Relaxed structures from a DFT study of S substituting for Si at the (211) twin boundary in C11b MoSi2

They can include metastable forms and reference structures, such as a clean host or a free molecule. Learned potentials proposed many of the starting structures, and made any amorphous part.

A periodic cell (Mo54SSi107), relaxed in r2SCAN with the first 27 atoms held:
162
Lattice="9.3072 3.9741 0 -2.8638 7.9482 0 0 0 25.7905" pbc="T T T"
Si 2.416 1.408 0
Mo 4.375 2.888 0
Si -0.39 4.099 0
Si 6.769 4.099 0
Si 4.564 5.382 0
Mo -0.637 6.862 0
Mo 6.523 6.862 0
Si 1.757 8.073 0
Si 6.712 9.357 0
Si 1.405 5.664 1.226
Si 8.564 5.664 1.226
Si 3.553 9.638 1.226
Mo 1.447 3.079 1.564
Mo 3.594 7.053 1.564
Mo 5.742 11.027 1.564
Si 3.587 4.451 1.991
Si -1.425 8.425 1.991
Si 5.735 8.425 1.991
Si 3.587 4.451 23.8
Si -1.425 8.425 23.8
Si 5.735 8.425 23.8
Mo 1.447 3.079 24.226
Mo 3.594 7.053 24.226
Mo 5.742 11.027 24.226
Si 1.405 5.664 24.564
Si 8.564 5.664 24.564
Si 3.553 9.638 24.564
Si 3.614 1.919 2.442
Si -1.398 5.894 2.442
Si 5.762 5.893 2.441
Mo 5.718 3.32 2.946
Mo 0.707 7.294 2.947
Mo 7.867 7.295 2.947
Si 0.692 4.712 3.421
Si 7.851 4.713 3.42
Si 2.839 8.686 3.419
Si 0.724 2.185 3.844
Si 2.871 6.158 3.843
Si 5.019 10.132 3.843
Mo 2.864 3.578 4.333
Mo -2.146 7.554 4.336
Mo 5.011 7.554 4.331
Si 5.006 4.988 4.825
Si -0.006 8.963 4.828
Si 7.154 8.963 4.826
Si 5.022 2.448 5.245
Si 7.167 6.425 5.25
Si 0.008 6.425 5.25
Mo 7.162 3.845 5.75
Mo 0.004 3.846 5.756
Mo 2.149 7.818 5.753
Si -0.001 1.266 6.213
Si 2.146 5.239 6.209
Si 4.293 9.214 6.218
Si 2.15 2.705 6.679
Si 4.3 6.685 6.67
Si 6.446 10.655 6.678
Mo 4.291 4.099 7.146
Mo 6.44 8.077 7.144
Mo -0.714 8.08 7.16
Si -0.727 5.494 7.643
Si 6.442 5.497 7.636
Si 1.426 9.466 7.646
Si -0.712 2.956 8.069
Si 6.455 2.96 8.056
Si 1.436 6.928 8.058
Mo 1.435 4.367 8.57
Mo 8.596 4.368 8.566
Mo 3.578 8.343 8.567
Si 1.422 1.788 9.046
Si 3.593 5.742 8.994
Si 5.723 9.736 9.047
Si 3.597 3.241 9.482
Si -1.408 7.207 9.485
Si 5.743 7.204 9.469
Mo -1.437 4.62 9.949
Mo 5.735 4.641 9.942
Mo 0.784 8.574 9.987
Si 0.618 5.988 10.444
Si 2.853 10.085 10.404
Si 7.847 6.028 10.457
Si 0.722 3.49 10.911
Si 7.881 3.495 10.911
S 2.811 7.507 10.993
Mo 0.719 0.89 11.322
Mo 2.847 4.894 11.326
Mo 4.952 8.825 11.309
Si 2.892 2.304 11.685
Si -2.151 6.245 11.69
Si 5.133 6.239 11.727
Si -0.26 2.557 12.897
Si 4.684 3.855 12.921
Mo -0.088 5.045 12.886
Mo 7.116 5.039 12.895
Si -0.35 7.817 12.911
Si 6.835 7.818 12.922
Mo 2.068 9.01 12.879
Si 4.024 10.51 12.905
Si 1.828 6.522 12.971
Si 2.869 2.275 14.115
Si -2.145 6.254 14.114
Si 4.991 6.259 14.095
Mo 0.696 0.886 14.469
Mo 2.83 4.851 14.47
Mo 4.987 8.832 14.469
Si 0.698 3.482 14.899
Si 7.869 3.483 14.896
Si 2.861 7.464 14.908
Si 7.831 6.019 15.335
Si 2.827 9.995 15.341
Si 0.67 6.014 15.358
Mo -1.433 4.621 15.836
Mo 5.725 4.62 15.829
Mo 0.72 8.593 15.832
Si 3.597 3.223 16.319
Si -1.416 7.201 16.318
Si 5.744 7.197 16.312
Si 1.42 1.781 16.747
Si 3.567 5.753 16.747
Si 5.716 9.73 16.748
Mo 1.424 4.36 17.231
Mo 8.585 4.362 17.229
Mo 3.574 8.337 17.229
Si -0.717 2.951 17.724
Si 6.443 2.955 17.721
Si 1.433 6.926 17.727
Si -0.73 5.489 18.15
Si 6.43 5.489 18.146
Si 1.42 9.464 18.148
Mo 4.288 4.097 18.645
Mo -0.722 8.072 18.644
Mo 6.436 8.071 18.644
Si 2.145 2.702 19.113
Si 4.293 6.677 19.112
Si 6.44 10.652 19.111
Si -0.006 1.262 19.578
Si 2.142 5.235 19.579
Si 4.29 9.211 19.578
Mo -0.002 3.841 20.041
Mo 7.157 3.841 20.039
Mo 2.146 7.815 20.04
Si 5.016 2.448 20.539
Si 0.004 6.422 20.539
Si 7.164 6.422 20.538
Si 5.003 4.987 20.962
Si -0.009 8.961 20.963
Si 7.15 8.961 20.962
Mo 2.862 3.577 21.46
Mo -2.149 7.551 21.459
Mo 5.01 7.551 21.46
Si 0.721 2.183 21.946
Si 2.869 6.157 21.946
Si 5.017 10.131 21.945
Si 0.69 4.711 22.368
Si 7.849 4.711 22.367
Si 2.838 8.686 22.368
Mo 5.717 3.319 22.846
Mo 0.705 7.293 22.846
Mo 7.865 7.293 22.846
Si 3.612 1.918 23.346
Si -1.399 5.892 23.346
Si 5.76 5.892 23.346

A slab (Mo54SSi107), relaxed in r2SCAN with the first 27 atoms held:
162
Lattice="9.3072 3.9741 0 -2.8638 7.9482 0 0 0 37.88" pbc="T T F"
Si 3.594 4.459 16.245
Si -1.418 8.433 16.245
Si 5.742 8.433 16.245
Mo 1.453 3.088 16.674
Mo 3.601 7.062 16.674
Mo 5.749 11.036 16.674
Si 1.408 5.668 17.004
Si 8.568 5.668 17.004
Si 3.556 9.642 17.004
Si 2.414 1.414 18.241
Mo 4.373 2.893 18.238
Si -0.395 4.103 18.222
Si 6.764 4.103 18.222
Si 4.562 5.388 18.241
Mo -0.639 6.867 18.238
Mo 6.521 6.867 18.238
Si 1.752 8.077 18.222
Si 6.71 9.362 18.241
Si 1.387 5.667 19.472
Si 8.547 5.667 19.472
Si 3.535 9.641 19.472
Mo 1.431 3.083 19.799
Mo 3.579 7.056 19.799
Mo 5.727 11.031 19.799
Si 3.576 4.454 20.228
Si -1.435 8.428 20.228
Si 5.724 8.428 20.228
S 2.72 2.171 6.357
Si 4.798 6.312 6.49
Si 6.967 10.331 6.476
Mo 0.743 0.888 7.012
Mo 2.844 4.754 7.002
Mo 4.971 8.801 6.976
Si 0.66 3.5 7.41
Si 7.851 3.498 7.371
Si 2.811 7.44 7.369
Si 0.757 5.975 7.798
Si 7.907 5.972 7.819
Si 2.915 9.956 7.84
Mo 5.74 4.628 8.299
Mo -1.445 4.655 8.295
Mo 0.713 8.64 8.268
Si 3.612 3.215 8.743
Si -1.412 7.195 8.684
Si 5.751 7.19 8.665
Si 1.409 1.792 9.24
Si 3.575 5.768 9.191
Si 5.713 9.744 9.2
Mo 1.433 4.36 9.716
Mo 8.591 4.365 9.723
Mo 3.57 8.327 9.713
Si -0.721 2.97 10.146
Si 6.446 2.961 10.152
Si 1.431 6.924 10.153
Si -0.716 5.507 10.583
Si 6.443 5.505 10.582
Si 1.432 9.468 10.58
Mo 4.306 4.105 11.091
Mo -0.703 8.08 11.085
Mo 6.45 8.081 11.084
Si 2.162 2.71 11.562
Si 4.307 6.68 11.556
Si 6.454 10.656 11.557
Si 0.002 1.278 12.027
Si 2.156 5.25 12.028
Si 4.3 9.222 12.021
Mo 7.165 3.849 12.5
Mo 0.008 3.851 12.499
Mo 2.154 7.821 12.498
Si 5.028 2.454 12.98
Si 0.016 6.427 12.984
Si 7.174 6.43 12.98
Si 5.015 4.996 13.405
Si 0.002 8.968 13.401
Si 7.16 8.969 13.398
Mo 2.875 3.586 13.909
Mo -2.137 7.561 13.908
Mo 5.023 7.561 13.908
Si 0.732 2.192 14.39
Si 2.88 6.167 14.39
Si 5.028 10.14 14.389
Si 0.698 4.721 14.808
Si 7.858 4.722 14.808
Si 2.846 8.695 14.808
Mo 5.725 3.329 15.3
Mo 0.713 7.303 15.301
Mo 7.873 7.304 15.3
Si 3.619 1.926 15.79
Si -1.393 5.901 15.789
Si 5.767 5.901 15.79
Si 3.602 1.924 20.686
Si -1.41 5.898 20.686
Si 5.75 5.898 20.686
Mo 5.708 3.325 21.182
Mo 0.696 7.299 21.182
Mo 7.855 7.299 21.182
Si 0.68 4.717 21.666
Si 7.839 4.717 21.666
Si 2.828 8.691 21.666
Si 0.713 2.186 22.085
Si 2.861 6.16 22.085
Si 5.009 10.134 22.085
Mo 2.853 3.582 22.562
Mo -2.159 7.556 22.562
Mo 5.001 7.556 22.562
Si 4.992 4.995 23.072
Si -0.02 8.969 23.072
Si 7.14 8.969 23.072
Si 5.01 2.454 23.489
Si -0.002 6.428 23.489
Si 7.157 6.428 23.489
Mo -0.009 3.849 23.986
Mo 7.151 3.848 23.986
Mo 2.139 7.823 23.986
Si -0.012 1.271 24.459
Si 2.136 5.245 24.459
Si 4.284 9.219 24.459
Si 2.135 2.707 24.926
Si 4.283 6.681 24.926
Si 6.431 10.655 24.926
Mo 4.28 4.105 25.375
Mo -0.731 8.079 25.375
Mo 6.428 8.079 25.375
Si -0.726 5.504 25.856
Si 6.434 5.504 25.856
Si 1.422 9.478 25.856
Si -0.725 2.96 26.327
Si 6.434 2.96 26.327
Si 1.423 6.934 26.327
Mo 1.423 4.36 26.794
Mo 8.583 4.36 26.794
Mo 3.571 8.334 26.794
Si 1.41 1.784 27.301
Si 3.558 5.758 27.301
Si 5.706 9.732 27.301
Si 3.563 3.218 27.733
Si -1.449 7.192 27.734
Si 5.711 7.192 27.734
Mo -1.454 4.618 28.161
Mo 5.706 4.618 28.161
Mo 0.694 8.592 28.161
Si 0.687 6.025 28.678
Si 7.846 6.025 28.678
Si 2.835 9.999 28.678
Si 0.721 3.472 29.203
Si 7.88 3.472 29.203
Si 2.868 7.446 29.203
Mo 0.697 0.914 29.584
Mo 2.845 4.888 29.584
Mo 4.992 8.862 29.584
Si 2.868 2.254 30.056
Si -2.144 6.229 30.056
Si 5.016 6.229 30.056
Si 4.951 3.744 30.501
Si -0.06 7.718 30.501
Si 7.099 7.718 30.501
Mo -0.049 5.078 30.896
Mo 7.111 5.078 30.896
Mo 2.099 9.052 30.896
Si -0.203 2.61 31.382
Si 1.945 6.584 31.382
Si 4.093 10.558 31.382
